Relaxed structures: Cmcm NiB(010) on P4/mmm Sr2Nb5O9(001)

2 cells of NiB(010) on 1 of Sr2Nb5O9(001), with [101] along [100]; the film is strained by +0.7% and −1.1% in the plane and +0.3% along its normal. The learned potential PET-MAD placed the film on the substrate, for up to three pairs of terminations. DFT then relaxed up to 6 Å on each side of the interface, with the rest of the substrate held and the rest of the film rigid, and the same atoms of each slab alone.

The interface (12 B, 5 Nb, 12 Ni, 9 O and 2 Sr atoms), relaxed in r2SCAN+rVV10:
40
Lattice="4.14 0 0 0 4.14 0 0 0 34.56" pbc="T T F"
O 2.045 2.054 6.569
Sr 0.017 0.004 6.906
Nb 2.071 2.069 8.518
O 4.137 2.071 8.516
O 2.075 4.136 8.516
O 2.061 2.063 10.472
Sr 0.005 0.003 10.701
O 4.138 2.069 12.399
O 2.07 4.138 12.399
Nb 2.068 2.068 12.585
Nb 0 2.068 14.553
O 0 4.138 14.557
Nb 2.07 4.139 14.553
O 0 2.069 16.618
O 2.071 4.138 16.618
Nb 2.07 2.068 16.762
Ni 0.001 2.068 18.774
Ni 2.071 4.138 18.774
B 2.071 2.067 19.197
B 0.002 4.138 19.346
B 3.098 1.041 20.286
B 1.045 3.094 20.287
Ni 1.05 1.045 20.884
Ni 3.094 3.09 20.884
Ni 3.111 1.028 22.375
Ni 1.033 3.107 22.375
B 1.039 1.035 22.949
B 3.104 3.099 22.949
B 0.002 2.067 23.952
B 2.072 4.137 23.952
Ni 2.071 2.067 24.512
Ni 0 4.136 24.512
Ni 0.001 2.067 26
Ni 2.071 4.137 26
B 2.073 2.069 26.608
B 0.003 4.139 26.608
B 3.108 1.034 27.643
B 1.038 3.104 27.643
Ni 1.039 1.036 28.05
Ni 3.109 3.106 28.05

The strained slab of Cmcm NiB(010) alone (12 B and 12 Ni atoms), relaxed in r2SCAN+rVV10:
24
Lattice="4.14 0 0 0 4.14 0 0 0 22.4" pbc="T T F"
Ni 0.006 2.068 6.6
Ni 2.076 4.138 6.6
B 2.076 2.068 6.983
B 0.006 4.138 6.983
B 3.111 1.033 8.031
B 1.041 3.103 8.031
Ni 1.042 1.033 8.644
Ni 3.111 3.103 8.644
Ni 3.111 1.034 10.123
Ni 1.042 3.103 10.123
B 1.041 1.033 10.699
B 3.111 3.103 10.699
B 0.006 2.068 11.703
B 2.076 4.138 11.703
Ni 2.075 2.067 12.263
Ni 0.005 4.138 12.263
Ni 0.005 2.068 13.751
Ni 2.075 4.138 13.751
B 0.007 0 14.359
B 2.077 2.07 14.359
B 3.112 1.035 15.395
B 1.042 3.105 15.395
Ni 1.043 1.037 15.801
Ni 3.113 3.107 15.801

The interface (12 B, 5 Nb, 12 Ni, 9 O and 2 Sr atoms), relaxed in r2SCAN+rVV10:
40
Lattice="4.14 0 0 0 4.14 0 0 0 35.84" pbc="T T F"
O 2.065 0.003 6.857
O 0.001 2.073 6.859
Nb 2.075 2.077 6.978
Nb 0.001 2.069 8.916
Nb 2.073 4.134 8.917
O 0.001 4.139 9.04
Nb 2.072 2.071 10.957
O 2.07 0 11.107
O 0 2.07 11.107
O 2.079 2.128 13.012
Sr 0.011 4.04 12.995
O 0.016 1.977 14.935
O 2.086 4.117 14.897
Nb 2.088 1.941 14.993
O 2.091 2.26 16.835
Sr 0.027 3.749 17.019
Ni 4.092 1.285 19.774
Ni 2.063 3.35 19.756
B 2.033 1.27 20.189
B 4.126 3.359 20.153
B 3.079 0.238 21.234
B 1.01 2.323 21.219
Ni 1.006 0.248 21.835
Ni 3.081 2.319 21.837
Ni 3.08 0.247 23.314
Ni 1.011 2.319 23.312
B 1.009 0.249 23.893
B 3.08 2.319 23.892
B 4.115 1.285 24.899
B 2.045 3.355 24.899
Ni 2.043 1.284 25.458
Ni 4.113 3.354 25.458
Ni 4.114 1.284 26.947
Ni 2.044 3.354 26.947
B 2.046 1.286 27.555
B 4.115 3.356 27.555
B 3.081 0.251 28.59
B 1.011 2.321 28.59
Ni 1.012 0.253 28.997
Ni 3.082 2.323 28.997
